Relaxed structures from a DFT study of the aqueous oxidation of the Ga-As bond of Ga(OH)2(H2O)-AsH2 (a cluster model of GaAs) by HO2⁻; 3 further explicit waters, multistep oxidation

They can include metastable forms and fragments. Learned potentials proposed many of the starting structures.

The reactants' complex (1 As, 1 Ga, 13 H and 8 O atoms, charge -1, singlet), relaxed in B3LYP-D4 in a continuum of water:
23
pbc="F F F"
O -0.957 -0.761 -0.414
Ga -1.229 0.29 1.157
O -0.651 2.03 0.632
O 0.219 -0.31 2.206
As -3.467 0.089 2.111
O 0.262 0.805 -2.143
O 1.092 1.551 -1.222
O 1.889 -1.347 -3.057
O 1.253 -2.39 -0.509
O 2.438 -0.123 0.664
H -1.789 -1.122 -0.754
H -1.396 2.586 0.36
H 0.245 0.146 3.06
H -0.23 0.161 -1.534
H -4.048 1.144 1.172
H -3.176 1.117 3.202
H 0.419 1.858 -0.521
H 1.397 -0.515 -2.894
H 1.729 -1.845 -2.223
H 1.844 -1.738 -0.07
H 0.383 -1.921 -0.473
H 2.096 0.448 -0.056
H 1.679 -0.154 1.306

The products' complex (1 As, 1 Ga, 13 H and 8 O atoms, charge -1, singlet), relaxed in B3LYP-D4 in a continuum of water:
23
pbc="F F F"
O 1.687 -1.302 -0.78
Ga 1.138 0.484 -0.833
O 1.836 1.427 -2.274
O 1.77 1.252 0.75
As -1.781 1.231 -2.145
O -0.733 0.428 -0.88
O -1.688 1.128 1.642
O 0.388 -2.472 1.306
O -1.954 -1.85 -0.096
O 0.592 -0.11 2.802
H 2.653 -1.375 -0.764
H 1.175 1.51 -2.977
H -1.39 0.932 0.723
H 1.57 2.198 0.792
H -0.979 0.815 -3.387
H -1.113 2.612 -2.124
H -0.988 0.706 2.186
H 0.954 -2.107 0.576
H -0.516 -2.373 0.932
H -1.513 -1.011 -0.404
H -2.684 -1.55 0.464
H 1.077 0.419 2.117
H 0.501 -0.994 2.376

An intermediate (1 As, 1 Ga, 13 H and 8 O atoms, charge -1, singlet), relaxed in B3LYP-D4 in a continuum of water:
23
pbc="F F F"
O -0.546 2.154 0.081
Ga 0.836 0.962 0.133
O 2.442 1.841 -0.127
O 3.417 -0.724 -1.675
As 0.904 -0.06 2.454
O -1.523 -0.073 -2.626
O -2.757 0.756 -0.419
O -2.18 -1.33 0.888
O -0.626 -0.836 2.94
O 0.766 -0.509 -1.029
H -3.669 1.067 -0.334
H 3.073 1.225 -0.537
H 3.51 -0.47 -2.605
H 2.44 -0.72 -1.509
H 1.127 0.858 3.624
H 1.922 -1.138 2.729
H -1.193 -1.014 2.121
H -1.76 -1.916 0.242
H -1.419 1.688 -0.076
H -2.454 -0.473 0.352
H -2.088 0.258 -1.867
H 0.442 -1.303 -0.577
H -0.663 -0.242 -2.183

An intermediate (1 As, 1 Ga, 13 H and 8 O atoms, charge -1, singlet), relaxed in B3LYP-D4 in a continuum of water:
23
pbc="F F F"
O 0.791 -2.256 2.475
Ga 0.55 -0.701 1.495
O 1.191 0.856 2.318
O -1.284 -0.52 1.281
As 1.638 -0.823 -0.747
O -1.769 1.961 -0.05
O 1.332 0.579 -1.712
O -1.283 0.448 -2.357
O 0.951 2.544 0.123
O -1.966 -1.899 -0.933
H 1.72 -2.532 2.479
H 2.12 0.76 2.577
H -0.846 2.29 0.064
H -1.5 0.367 0.917
H 3.141 -1.005 -0.706
H 1.233 -2.022 -1.576
H 1.105 2.036 0.955
H -1.558 -0.411 -1.966
H -0.303 0.499 -2.165
H 1.128 1.87 -0.592
H -1.722 1.487 -0.914
H -2.916 -2.082 -0.897
H -1.754 -1.445 -0.07

An intermediate (1 As, 1 Ga, 13 H and 8 O atoms, charge -1, singlet), relaxed in B3LYP-D4 in a continuum of water:
23
pbc="F F F"
O 0.944 -1.944 2.256
Ga 0.153 -0.379 1.473
O 0.695 0.86 2.761
O -1.627 -1.003 1.381
As 1.537 -0.586 -0.631
O -0.748 1.5 0.513
O 1.299 0.539 -1.933
O -1.389 0.615 -2.025
O 1.284 2.893 -0.738
O -1.925 -1.987 -1.103
H 0.7 -2.737 1.758
H 1.231 0.405 3.427
H -0.016 2.105 0.241
H -2.239 -0.255 1.322
H 3.024 -0.56 -0.332
H 1.439 -1.964 -1.255
H 2.122 2.982 -0.259
H -1.639 -0.312 -1.81
H -0.392 0.587 -2.101
H 1.36 2.022 -1.243
H -1.131 1.217 -0.355
H -2.833 -2.311 -1.195
H -1.849 -1.685 -0.154
